Relaxed point defects in NbPO5 (Pna21)

Each is one defect in a periodic cell, named by the atoms that it adds and removes. Nearby atoms may have rearranged, and its site needn't be the most stable one. Unless it was free, the lattice is the bulk crystal's, which may come from another functional.

O in place of one Nb atom (Nb15O81P16, charge -5), loosely relaxed in r2SCAN:
112
Lattice="0 -6.7033 -10.7022 0 6.7033 -10.7022 11.3295 -6.7033 0" pbc="T T T"
O 5.407 -3.239 -21.131
Nb 6.456 -4.421 -20.018
O 7.372 -5.726 -18.783
O 11.233 -6.545 -18.496
O 5.75 -3.61 -18.427
Nb 10.585 -7.804 -17.539
P 7.396 -6.488 -17.453
O 3.197 -3.114 -17.401
Nb 4.964 -2.231 -17.381
O 0.84 -2.361 -17.326
O 8.823 -6.852 -17.139
O 1.526 2.083 -16.424
O 6.827 -5.631 -16.319
O 9.695 -2.524 -16.27
O 4.146 -0.822 -16.137
O 11.288 -6.971 -15.833
O 5.516 -3.212 -15.78
O 10.476 -4.42 -14.902
P 9.601 -3.157 -14.881
O 8.147 -3.678 -14.773
P 3.952 -0.152 -14.784
Nb 0.718 1.068 -14.834
O 4.644 1.215 -14.825
Nb 6.371 -4.479 -14.678
O 2.463 0.065 -14.565
O 4.634 -5.5 -14.472
O 1.625 -4.075 -13.765
O 9.917 -2.228 -13.767
O 9.981 -8.904 -13.718
O 4.533 -0.987 -13.654
O 1.572 2.513 -13.565
O 7.128 -5.937 -13.415
O 6.998 0.721 -13.422
O 0.029 0.232 -13.208
O 5.951 -3.416 -13.133
P 1.803 -3.577 -12.313
O 3.287 -3.051 -12.298
O 0.973 -2.249 -12.22
P 1.707 3.131 -12.198
Nb 10.673 -7.871 -12.1
P 7.405 -6.563 -12.053
O 0.887 4.395 -12.078
O 6.629 -7.886 -11.951
O 8.894 -6.862 -11.961
Nb 4.983 -2.206 -12.021
O 8.879 -0.073 -12.034
P 7.403 0.229 -12.041
O 3.184 3.517 -12.019
Nb 10.639 -1.058 -11.864
O 6.621 -1.048 -11.734
O 1.544 -4.541 -11.254
O 1.335 2.164 -11.081
O 7.091 1.283 -10.977
O 6.975 -5.639 -10.923
O 9.601 -2.591 -10.878
O 9.82 -9.204 -10.841
O 4.104 -7.558 -10.75
O 4.064 -0.893 -10.739
O 11.328 -6.914 -10.544
O 5.47 -3.261 -10.495
O 11.194 -0.333 -10.418
P 9.535 -9.886 -9.481
P 9.46 -3.207 -9.497
O 7.94 -9.89 -9.38
O 10.334 -4.472 -9.433
P 3.917 -0.223 -9.381
Nb 0.689 1.142 -9.409
O 10.014 -11.252 -9.337
P 3.818 -7.002 -9.322
O 4.628 -5.665 -9.336
Nb 6.218 -4.552 -9.301
O 8.002 -3.628 -9.293
O 2.48 0.281 -9.297
O 4.871 0.957 -9.281
O 2.416 -6.914 -8.955
O 9.967 -8.86 -8.387
O 9.839 -2.267 -8.372
O 4.628 -7.905 -8.327
O 2.513 -3.72 -8.287
O 4.146 -1.2 -8.238
O 1.531 2.604 -8.236
O 1.084 -4.312 -8.133
O 7.047 -5.935 -8.027
O 0.117 0.19 -7.874
O 5.593 -3.558 -7.789
P 1.817 -3.595 -6.854
O 6.562 -1.049 -6.913
Nb 10.654 -7.891 -6.759
P 1.724 3.128 -6.814
O 8.923 -6.815 -6.689
P 7.428 -6.54 -6.682
O 0.929 -2.315 -6.672
Nb 4.905 -2.205 -6.596
O 6.69 -7.872 -6.494
O 3.213 -2.995 -6.198
O 1.456 2.057 -5.782
O 7.076 -5.585 -5.549
O 9.53 -2.59 -5.472
O 4.356 -0.652 -5.371
O 11.241 -6.91 -5.217
O 5.783 -3.08 -5.122
O 10.439 -4.433 -4.068
P 9.554 -3.18 -4.11
P 3.948 -0.145 -4
O 2.443 0.062 -3.964
Nb 0.699 1.079 -4.015
Nb 6.37 -4.457 -3.935
O 8.145 -3.667 -3.709
O 4.345 -1.13 -2.909
O 0.117 0.219 -2.499
O 5.707 -3.546 -2.427
Nb 4.895 -2.219 -1.239

O in place of one Nb atom (Nb15O81P16, charge +2, atomic moments summing to 2.5 μB), loosely relaxed in r2SCAN:
112
Lattice="0 -6.7033 -10.7022 0 6.7033 -10.7022 11.3295 -6.7033 0" pbc="T T T"
O 10.754 -6.588 -20.088
Nb 6.529 -4.499 -20.036
O 11.271 -6.633 -18.817
O 5.922 -3.447 -18.574
Nb 10.58 -7.955 -17.384
O 8.792 -7.128 -17.395
P 7.343 -6.63 -17.422
P 1.803 -3.518 -17.432
O 3.295 -3.188 -17.332
Nb 5.064 -2.255 -17.321
O 1.011 -2.214 -17.342
O 1.276 2.145 -16.628
O 7.138 -5.629 -16.296
O 11.215 -6.772 -16.069
O 4.261 -0.807 -16.123
O 5.647 -3.269 -15.866
P 9.535 -3.109 -14.87
O 4.814 -5.774 -14.795
O 10.471 -4.31 -14.848
P 3.912 -0.218 -14.768
O 2.42 0.166 -14.794
Nb 0.705 1.138 -14.806
Nb 6.408 -4.597 -14.669
O 8.117 -3.565 -14.581
O 4.719 1.056 -14.506
O 9.97 -2.154 -13.724
O 4.169 -1.224 -13.657
O 9.9 -8.978 -13.571
O 1.618 -4.115 -13.456
O 1.578 2.465 -13.528
O 7.308 -5.936 -13.444
O 11.309 -6.551 -13.337
O 5.713 -3.591 -13.207
Nb 10.63 -1.206 -12.167
O 6.666 -1.056 -12.205
P 7.493 0.244 -12.161
P 1.785 3.111 -12.163
P 1.838 -3.422 -12.134
Nb 5.045 -2.182 -12.061
O 1.076 -2.11 -12.108
O 0.965 4.413 -12.135
Nb 10.657 -7.831 -12.015
P 7.444 -6.492 -12.036
O 8.972 -0.16 -11.979
O 3.268 3.427 -11.99
O 6.452 -7.635 -11.859
O 8.861 -7.059 -11.866
O 3.296 -3.162 -11.846
O 1.287 -4.472 -11.109
O 7.229 -5.421 -10.99
O 7.101 1.095 -10.967
O 1.353 2.21 -11.023
O 9.8 -2.527 -10.819
O 4.267 -0.741 -10.836
O 3.902 -7.664 -10.705
O 10.183 -9.366 -10.629
O 5.78 -9.879 -10.519
O 11.3 -6.843 -10.546
O 5.696 -3.099 -10.538
O 0.183 6.12 -10.225
O 4.841 -5.656 -9.601
P 9.618 -3.202 -9.467
P 4.015 -0.102 -9.482
P 3.973 -6.898 -9.4
O 10.401 -4.508 -9.432
Nb 6.411 -4.446 -9.383
O 2.519 0.236 -9.372
Nb 0.781 1.157 -9.362
O 4.792 1.214 -9.386
O 8.484 -10.507 -9.193
P 9.79 -9.728 -9.217
O 8.137 -3.492 -9.24
O 2.572 -6.432 -8.9
O 10.803 -10.797 -8.486
O 0.926 -3.751 -8.455
O 9.762 -8.519 -8.299
O 10.088 -2.321 -8.319
O 4.371 -1.035 -8.336
O 4.424 -7.774 -8.247
O 7.135 -5.862 -8.116
O 7.112 0.716 -8.079
O 1.55 2.546 -8.09
O 5.646 -3.532 -7.879
O 0.15 0.238 -7.793
O 2.948 -3.158 -7.153
P 1.475 -3.449 -6.92
Nb 4.782 -2.267 -6.757
P 7.354 -6.438 -6.731
O 6.718 -7.822 -6.636
Nb 10.52 -7.62 -6.635
O 8.873 -6.574 -6.529
O 0.724 -2.189 -6.528
O 6.429 -1.144 -6.54
O 6.83 -5.533 -5.638
O 1.385 2.254 -5.582
O 9.575 -9.071 -5.48
O 9.919 -2.574 -5.377
O 3.895 -0.993 -5.42
O 5.306 -3.293 -5.215
O 11.22 -6.82 -5.037
O 8.054 -3.476 -4.084
P 3.879 -0.29 -4.07
Nb 6.291 -4.43 -4.018
P 9.552 -3.194 -4.025
Nb 0.734 1.168 -3.967
O 10.356 -4.488 -3.891
O 2.447 0.225 -3.878
O 4.248 -1.188 -2.911
O 7.326 -5.743 -2.778
O 5.791 -3.406 -2.499
O 0.159 0.212 -2.332
Nb 4.948 -2.224 -1.254

O in place of one Nb atom (Nb15O81P16, charge -2, atomic moments summing to 0.9 μB), loosely relaxed in r2SCAN:
112
Lattice="0 -6.7033 -10.7022 0 6.7033 -10.7022 11.3295 -6.7033 0" pbc="T T T"
O 5.425 -3.204 -21.178
Nb 6.394 -4.411 -20.062
O 0.284 0.41 -20.049
O 7.296 -5.782 -18.843
O 0.085 0.175 -18.767
O 5.743 -3.62 -18.443
P 7.419 -6.463 -17.493
Nb 10.568 -7.873 -17.427
O 8.899 -6.847 -17.35
O 3.23 -3.048 -17.354
O 0.866 -2.313 -17.357
Nb 5.055 -2.191 -17.396
O 7.024 -5.568 -16.328
O 1.405 2.273 -16.276
O 4.202 -0.77 -16.178
O 11.283 -6.775 -16.079
O 5.588 -3.191 -15.804
P 9.593 -3.106 -14.776
P 3.937 -0.174 -14.806
Nb 6.39 -4.462 -14.678
O 10.441 -4.364 -14.679
O 2.433 0.099 -14.676
Nb 0.74 1.145 -14.748
O 4.647 1.18 -14.711
O 4.706 -5.541 -14.595
O 8.138 -3.518 -14.623
O 9.962 -8.955 -13.653
O 1.548 -4.084 -13.654
O 4.401 -1.085 -13.686
O 9.949 -2.126 -13.65
O 1.559 2.489 -13.461
O 7.224 -5.897 -13.443
O 0.026 0.121 -13.321
O 5.858 -3.48 -13.14
P 1.755 -3.614 -12.192
O 3.243 -3.128 -12.166
P 7.449 -6.538 -12.082
O 0.961 -2.263 -12.112
Nb 10.606 -1.08 -12.063
P 7.396 0.232 -12.085
P 1.744 3.177 -12.123
O 0.879 4.442 -12.068
O 6.688 -7.871 -12.042
Nb 10.665 -7.899 -12.012
Nb 4.939 -2.23 -12.026
O 8.893 -0.112 -11.986
O 3.194 3.616 -12.026
O 8.933 -6.857 -11.935
O 6.603 -1.053 -11.894
O 1.421 -4.597 -11.174
O 6.976 -5.635 -10.95
O 7.076 1.242 -10.997
O 1.395 2.256 -10.974
O 4.254 -7.482 -10.797
O 9.695 -2.538 -10.831
O 4.063 -0.841 -10.808
O 9.862 -9.199 -10.739
O 0.008 -0.13 -10.573
O 5.512 -3.219 -10.488
O 11.001 -0.529 -10.113
P 9.501 -3.188 -9.476
O 7.924 -9.914 -9.396
P 9.495 -9.839 -9.373
P 3.918 -7.015 -9.352
O 10.388 -4.438 -9.385
P 3.918 -0.204 -9.436
O 4.791 1.036 -9.352
Nb 0.724 1.164 -9.36
O 4.622 -5.622 -9.297
Nb 6.257 -4.555 -9.326
O 8.05 -3.613 -9.314
O 2.457 0.215 -9.279
O 10.06 -11.148 -9.083
O 2.505 -7.099 -9.018
O 4.755 -7.89 -8.365
O 9.819 -8.74 -8.309
O 9.867 -2.265 -8.304
O 4.269 -1.18 -8.326
O 1.596 2.584 -8.174
O 7.125 -5.943 -8.071
O 1.757 -4.22 -8.118
O 5.7 -3.54 -7.799
O 0.122 0.221 -7.825
P 1.777 -3.58 -6.817
O 6.61 -1.049 -6.783
P 1.793 3.179 -6.796
Nb 10.625 -7.85 -6.737
P 7.449 -6.502 -6.694
O 0.856 -2.306 -6.724
Nb 4.93 -2.198 -6.667
O 8.953 -6.718 -6.574
O 6.772 -7.87 -6.515
O 3.197 -3.01 -6.451
O 1.46 2.161 -5.707
O 6.979 -5.552 -5.602
O 4.226 -0.679 -5.461
O 9.753 -9.151 -5.426
O 9.736 -2.454 -5.443
O 11.292 -6.88 -5.137
O 5.634 -3.093 -5.125
O 10.416 -4.435 -4.123
P 9.576 -3.161 -4.093
P 3.956 -0.156 -4.067
Nb 0.758 1.15 -4.069
Nb 6.332 -4.446 -3.981
O 8.118 -3.558 -3.944
O 2.459 0.14 -3.928
O 4.364 -1.139 -2.987
O 7.147 -5.917 -2.774
O 5.765 -3.537 -2.436
O 0.095 0.226 -2.398
Nb 4.959 -2.167 -1.299

O in place of one Nb atom (Nb15O81P16, charge -4, atomic moments summing to 0.9 μB), loosely relaxed in r2SCAN:
112
Lattice="0 -6.7033 -10.7022 0 6.7033 -10.7022 11.3295 -6.7033 0" pbc="T T T"
O 5.386 -3.214 -21.159
Nb 6.379 -4.401 -20.036
O 7.336 -5.719 -18.825
O 5.707 -3.604 -18.43
O 0.073 0.177 -18.444
Nb 10.632 -7.771 -17.551
P 7.453 -6.426 -17.483
O 3.182 -3.087 -17.388
O 0.813 -2.399 -17.377
Nb 4.944 -2.209 -17.385
O 8.893 -6.754 -17.212
O 6.868 -5.603 -16.344
O 9.801 -2.584 -16.251
O 1.399 2.155 -16.345
O 4.132 -0.789 -16.148
O 11.295 -6.978 -15.812
O 5.495 -3.202 -15.787
O 10.401 -4.479 -14.776
O 8.122 -3.598 -14.802
P 9.606 -3.165 -14.846
P 3.945 -0.127 -14.789
O 4.641 1.24 -14.821
Nb 6.376 -4.455 -14.698
Nb 0.649 1.008 -14.694
O 2.46 0.093 -14.553
O 4.677 -5.537 -14.504
O 1.623 -4.066 -13.763
O 9.922 -2.21 -13.754
O 9.992 -8.944 -13.677
O 4.545 -0.971 -13.672
O 1.548 2.524 -13.552
O 7.199 -5.901 -13.444
O 7.024 0.742 -13.432
O 5.937 -3.429 -13.139
O 0.043 0.171 -13.125
P 1.84 -3.608 -12.302
O 3.293 -3.013 -12.315
P 1.699 3.126 -12.178
P 7.418 -6.561 -12.093
O 0.949 -2.327 -12.129
Nb 10.642 -7.965 -12.013
O 6.602 -7.858 -12.02
Nb 4.998 -2.183 -12.046
O 8.893 -0.022 -12.011
P 7.411 0.246 -12.042
O 3.174 3.533 -12.025
O 0.869 4.379 -12.025
O 8.891 -6.912 -11.949
Nb 10.644 -1.036 -11.852
O 6.651 -1.054 -11.776
O 1.669 -4.62 -11.269
O 1.364 2.128 -11.073
O 6.985 -5.636 -10.957
O 7.039 1.28 -10.98
O 9.597 -2.561 -10.878
O 9.788 -9.263 -10.789
O 4.128 -7.53 -10.773
O 4.098 -0.866 -10.759
O 11.283 -6.943 -10.507
O 5.49 -3.247 -10.504
O 11.197 -0.3 -10.409
P 9.479 -3.171 -9.493
O 7.875 -9.859 -9.355
P 9.453 -9.911 -9.413
Nb 6.255 -4.559 -9.359
O 10.387 -4.415 -9.419
P 3.907 -0.233 -9.39
Nb 0.691 1.129 -9.403
O 9.909 -11.286 -9.264
P 3.832 -6.982 -9.341
O 4.641 -5.642 -9.343
O 8.034 -3.641 -9.296
O 2.443 0.182 -9.291
O 4.794 0.997 -9.27
O 2.426 -6.897 -8.992
O 0.883 -4.432 -8.513
O 9.83 -2.207 -8.379
O 9.925 -8.876 -8.35
O 4.628 -7.89 -8.342
O 4.203 -1.221 -8.269
O 1.589 2.55 -8.237
O 7.071 -5.947 -8.056
O 2.154 -4.097 -8.058
O 0.079 0.191 -7.867
O 5.667 -3.55 -7.804
O 6.66 -1.04 -6.903
P 1.73 3.11 -6.824
Nb 10.602 -7.861 -6.734
P 7.399 -6.531 -6.692
O 0.973 -2.3 -6.724
O 8.901 -6.825 -6.641
P 1.894 -3.494 -6.579
Nb 5.071 -2.176 -6.643
O 6.673 -7.866 -6.499
O 3.303 -3.045 -6.228
O 1.46 2.053 -5.781
O 7.038 -5.564 -5.577
O 9.566 -2.513 -5.453
O 4.351 -0.664 -5.434
O 11.252 -6.93 -5.217
O 5.804 -3.048 -5.129
O 10.444 -4.43 -4.11
P 9.571 -3.166 -4.119
P 3.957 -0.157 -4.057
O 2.457 0.082 -4.012
Nb 0.713 1.092 -4.017
Nb 6.376 -4.456 -3.926
O 8.151 -3.656 -3.759
O 4.319 -1.163 -2.97
O 0.138 0.224 -2.505
O 5.717 -3.537 -2.434
Nb 4.872 -2.19 -1.278

O in place of one P atom (Nb16O81P15, charge +1), loosely relaxed in r2SCAN:
112
Lattice="0 -6.7033 -10.7022 0 6.7033 -10.7022 11.3295 -6.7033 0" pbc="T T T"
O 5.607 -3.233 -21.236
Nb 6.394 -4.527 -20.05
O 5.783 -3.522 -18.559
O 0.117 0.263 -18.471
P 7.388 -6.555 -17.452
Nb 10.646 -7.82 -17.389
P 1.785 -3.523 -17.428
O 0.99 -2.216 -17.416
Nb 5.013 -2.202 -17.388
O 8.839 -7.011 -17.338
O 3.265 -3.158 -17.304
O 7.112 -5.536 -16.363
O 4.196 -0.778 -16.171
O 9.471 -2.397 -16.122
O 11.237 -6.823 -15.874
O 5.649 -3.174 -15.874
O 4.73 -5.735 -14.944
O 10.454 -4.347 -14.883
P 9.5 -3.153 -14.817
P 3.914 -0.204 -14.796
O 2.453 0.261 -14.759
Nb 6.331 -4.553 -14.737
Nb 0.694 1.138 -14.678
O 8.101 -3.651 -14.494
O 4.795 1.018 -14.548
O 9.965 -2.236 -13.669
O 4.136 -1.233 -13.702
O 9.924 -8.929 -13.627
O 7.091 -5.994 -13.508
O 1.512 -4.162 -13.403
O 1.507 2.504 -13.428
O 5.627 -3.621 -13.227
O 0.055 0.173 -13.208
O 6.558 -1.06 -12.255
P 7.421 0.203 -12.16
P 7.384 -6.508 -12.114
Nb 4.947 -2.229 -12.096
Nb 10.604 -1.192 -12.113
P 1.742 3.155 -12.079
O 0.978 4.484 -12.066
Nb 10.586 -7.834 -11.997
O 8.86 -6.895 -12.031
P 1.741 -3.525 -12.043
O 0.919 -2.24 -11.97
O 8.87 -0.255 -11.955
O 3.232 3.479 -11.97
O 6.556 -7.766 -11.877
O 3.213 -3.166 -11.902
O 7.103 -5.469 -11.045
O 7.001 1.073 -10.99
O 1.374 -4.473 -10.914
O 1.317 2.272 -10.923
O 4.023 -7.562 -10.771
O 9.899 -2.59 -10.805
O 4.188 -0.805 -10.837
O 9.797 -9.192 -10.712
O 5.659 -3.119 -10.56
O 11.196 -6.817 -10.523
O 11.272 -0.203 -10.48
O 4.784 -5.584 -9.464
P 3.916 -0.213 -9.47
P 9.623 -9.854 -9.353
P 3.952 -6.865 -9.423
Nb 0.707 -5.668 -9.402
Nb 6.427 -4.443 -9.415
P 9.641 -3.152 -9.416
O 2.439 0.168 -9.401
O 8.176 -10.326 -9.254
O 8.156 -3.482 -9.296
Nb 0.72 1.116 -9.312
O 4.729 1.071 -9.31
O 10.55 -11.063 -9.245
O 2.498 -6.434 -9.178
O 10.41 -4.458 -9.228
O 4.389 -7.788 -8.3
O 10.038 -2.155 -8.342
O 4.225 -1.183 -8.336
O 9.972 -8.915 -8.208
O 7.174 -5.865 -8.156
O 7.18 0.729 -8.134
O 2.205 -3.548 -8.026
O 1.578 2.466 -8.048
O 5.803 -3.474 -7.877
O 0.17 0.055 -7.825
O 3.246 -3.718 -7.287
P 7.405 -6.461 -6.782
O 6.681 -7.804 -6.687
O 8.91 -6.724 -6.655
Nb 4.886 -2.275 -6.728
Nb 10.557 -7.796 -6.606
O 6.461 -1.07 -6.566
O 0.783 -3.688 -6.518
O 0.782 -2.345 -6.094
O 6.966 -5.54 -5.661
O 1.547 -4.398 -5.683
O 1.367 2.299 -5.55
O 3.874 -1.04 -5.45
O 9.917 -2.532 -5.431
O 5.349 -3.319 -5.22
O 11.243 -6.822 -5.13
O 8.066 -3.439 -4.091
P 9.572 -3.143 -4.085
P 3.85 -0.284 -4.124
Nb 6.363 -4.464 -4.018
Nb 0.706 1.185 -3.969
O 10.336 -4.462 -3.946
O 2.414 0.198 -3.901
O 4.298 -1.133 -2.949
O 7.349 -5.756 -2.78
O 5.773 -3.442 -2.531
O 0.051 0.181 -2.447
Nb 4.936 -2.224 -1.296

O in place of one P atom (Nb16O81P15, charge -1), loosely relaxed in r2SCAN:
112
Lattice="0 -6.7033 -10.7022 0 6.7033 -10.7022 11.3295 -6.7033 0" pbc="T T T"
Nb 6.37 -4.521 -20.028
O 4.266 -1.16 -18.987
O 5.717 -3.565 -18.508
O 0.152 0.217 -18.47
O 8.884 -6.89 -17.384
P 7.382 -6.545 -17.437
Nb 4.936 -2.237 -17.367
Nb 10.611 -7.814 -17.303
O 3.211 -3.19 -17.286
O 0.923 -2.28 -17.328
O 7.147 -5.461 -16.374
O 1.262 2.159 -16.272
O 9.972 -2.64 -16.19
O 4.174 -0.801 -16.143
O 11.179 -6.903 -15.806
O 5.562 -3.179 -15.835
O 4.837 -5.723 -14.813
P 9.619 -3.195 -14.812
P 3.906 -0.229 -14.755
Nb 0.825 1.247 -14.842
Nb 6.422 -4.506 -14.75
O 8.117 -3.446 -14.738
O 2.414 0.03 -14.611
O 4.651 1.098 -14.609
O 10.37 -4.471 -14.518
O 9.994 -9.03 -13.653
O 9.945 -2.142 -13.734
O 4.349 -1.204 -13.671
O 7.268 -5.841 -13.477
O 1.658 2.488 -13.452
O 1.44 -4.138 -13.449
O 5.768 -3.568 -13.19
O 0.061 0.125 -13.128
Nb 10.635 -7.822 -12.111
P 7.431 -6.463 -12.093
P 1.739 -3.551 -12.071
Nb 10.58 -1.171 -12.123
P 7.392 0.188 -12.11
P 1.772 3.148 -12.099
O 0.916 4.422 -12.099
O 6.555 -7.722 -12.021
O 8.876 -6.917 -11.967
O 3.236 -3.258 -12.001
Nb 4.972 -2.277 -12.039
O 6.607 -1.121 -11.975
O 8.885 -0.176 -11.976
O 0.972 -2.25 -11.929
O 3.224 3.551 -11.87
O 7.076 -5.508 -10.981
O 1.365 -4.527 -10.965
O 7.03 1.143 -10.981
O 1.342 2.218 -10.972
O 4.089 -7.469 -10.757
O 9.836 -2.534 -10.84
O 4.074 -0.852 -10.835
O 9.769 -9.243 -10.738
O 11.223 -6.89 -10.453
O 5.56 -3.194 -10.482
O 11.242 -0.225 -10.493
O 5.626 -9.833 -10.447
P 3.894 -0.217 -9.471
P 9.575 -9.845 -9.381
P 3.938 -6.856 -9.378
Nb 0.653 -5.686 -9.389
O 10.408 -4.427 -9.35
P 9.631 -3.114 -9.443
Nb 0.686 1.106 -9.4
O 4.696 1.089 -9.412
Nb 6.431 -4.419 -9.288
O 8.154 -3.458 -9.329
O 2.414 0.146 -9.299
O 10.473 -11.091 -9.226
O 8.126 -10.305 -9.215
O 2.474 -6.413 -9.21
O 4.806 -5.613 -9.245
O 10.047 -2.149 -8.361
O 1.732 -3.739 -8.345
O 4.305 -1.143 -8.341
O 9.891 -8.864 -8.241
O 7.33 -5.876 -8.106
O 7.133 0.752 -8.124
O 1.546 2.507 -8.105
O 11.324 -6.482 -7.778
O 5.942 -3.479 -7.789
O 0.878 -3.289 -7.512
O 1.126 -2.052 -7.155
O 3.411 -3.444 -6.821
P 1.735 3.141 -6.75
O 6.609 -7.818 -6.724
P 7.349 -6.485 -6.723
Nb 4.747 -2.31 -6.704
Nb 10.502 -7.723 -6.641
O 6.549 -1.054 -6.486
O 8.833 -6.818 -6.395
O 6.857 -5.566 -5.636
O 1.362 2.177 -5.622
O 9.747 -2.566 -5.456
O 3.903 -0.937 -5.425
O 5.519 -3.176 -5.079
O 0.051 -0.292 -5.125
O 10.358 -4.532 -4.078
P 9.551 -3.223 -4.097
P 3.916 -0.246 -4.078
Nb 6.28 -4.441 -3.985
Nb 0.737 1.14 -3.989
O 8.08 -3.57 -3.94
O 2.491 0.274 -3.831
O 4.294 -1.171 -2.94
O 7.173 -5.914 -2.772
O 0.08 0.188 -2.454
O 5.737 -3.518 -2.397
Nb 4.971 -2.199 -1.263

O in place of one P atom (Nb16O81P15, charge -3), loosely relaxed in r2SCAN:
112
Lattice="0 -6.7033 -10.7022 0 6.7033 -10.7022 11.3295 -6.7033 0" pbc="T T T"
Nb 6.379 -4.476 -20.054
O 4.383 -1.185 -19.008
O 5.722 -3.568 -18.498
O 0.162 0.205 -18.478
Nb 10.661 -7.75 -17.39
O 8.897 -6.77 -17.371
P 7.399 -6.534 -17.443
O 3.19 -3.199 -17.353
O 0.899 -2.298 -17.364
Nb 4.92 -2.273 -17.343
O 6.962 -5.611 -16.309
O 1.507 1.917 -16.331
O 4.084 -0.865 -16.119
O 11.191 -6.958 -15.797
O 5.516 -3.244 -15.81
Nb 0.836 1.222 -14.897
O 8.133 -3.526 -14.756
P 9.632 -3.137 -14.824
Nb 6.435 -4.475 -14.66
O 10.435 -4.422 -14.698
P 3.881 -0.25 -14.738
O 4.624 1.09 -14.698
O 4.783 -5.607 -14.453
O 2.409 -0.032 -14.465
O 9.918 -8.986 -13.678
O 9.94 -2.157 -13.73
O 4.438 -1.176 -13.655
O 1.579 -4.124 -13.626
O 7.068 0.743 -13.476
O 1.65 2.528 -13.516
O 7.341 -5.82 -13.424
O 5.869 -3.483 -13.127
O 0.011 0.132 -13.122
P 1.755 -3.614 -12.2
O 6.588 -7.799 -12.147
Nb 10.647 -7.846 -12.108
P 7.429 -6.522 -12.075
P 7.392 0.203 -12.095
P 1.748 3.093 -12.118
O 3.246 -3.247 -12.032
O 0.946 -2.335 -12.035
Nb 4.955 -2.238 -11.999
O 8.878 -0.096 -12.034
O 0.845 4.314 -11.978
O 6.6 -1.087 -11.86
Nb 10.615 -1.107 -11.933
O 3.205 3.555 -11.908
O 8.87 -6.916 -11.833
O 1.347 -4.676 -11.202
O 7.044 1.204 -10.998
O 1.429 2.066 -11.049
O 6.933 -5.623 -10.948
O 9.733 -9.333 -10.821
O 4.224 -7.516 -10.798
O 9.564 -2.48 -10.834
O 4.03 -0.853 -10.801
O 5.647 -9.826 -10.476
O 11.282 -6.982 -10.454
O 5.548 -3.206 -10.458
O 11.231 -0.217 -10.532
O 10.398 -4.395 -9.525
P 9.523 -3.142 -9.46
O 4.678 1.155 -9.488
P 9.604 -9.886 -9.436
P 3.909 -6.959 -9.416
P 3.904 -0.169 -9.443
Nb 0.658 1.088 -9.388
O 10.466 -11.126 -9.254
O 2.41 -6.779 -9.33
O 4.634 -5.614 -9.302
Nb 0.928 -5.374 -9.265
Nb 6.311 -4.523 -9.302
O 8.135 -10.297 -9.191
O 8.069 -3.612 -9.233
O 2.436 0.132 -9.173
O 1.94 -4.154 -8.584
O 9.955 -8.848 -8.359
O 9.936 -2.213 -8.346
O 4.482 -1.046 -8.344
O 1.536 2.58 -8.222
O 7.104 -5.975 -8.095
O 7.068 0.763 -8.104
O 11.263 -6.354 -7.822
O 5.634 -3.581 -7.785
O 0.965 -2.133 -6.984
P 1.705 3.122 -6.819
Nb 10.615 -7.835 -6.729
P 7.366 -6.558 -6.713
Nb 4.939 -2.17 -6.673
O 6.604 -7.878 -6.581
O 8.848 -6.828 -6.554
O 3.092 -2.704 -6.566
O 6.694 -1.183 -6.621
O 1.994 -2.055 -6.011
O 1.347 2.118 -5.742
O 6.905 -5.59 -5.632
O 9.824 -9.261 -5.521
O 9.68 -2.534 -5.489
O 4.308 -0.652 -5.426
O 0.02 -0.285 -5.199
O 5.51 -3.186 -5.114
O 10.389 -4.475 -4.086
P 9.541 -3.188 -4.14
Nb 6.299 -4.501 -4.014
O 8.073 -3.621 -3.955
P 3.965 -0.163 -4.034
O 2.489 0.198 -3.96
Nb 0.699 1.091 -4.021
O 4.259 -1.223 -2.98
O 0.106 0.164 -2.528
O 5.718 -3.582 -2.436
Nb 4.95 -2.238 -1.332
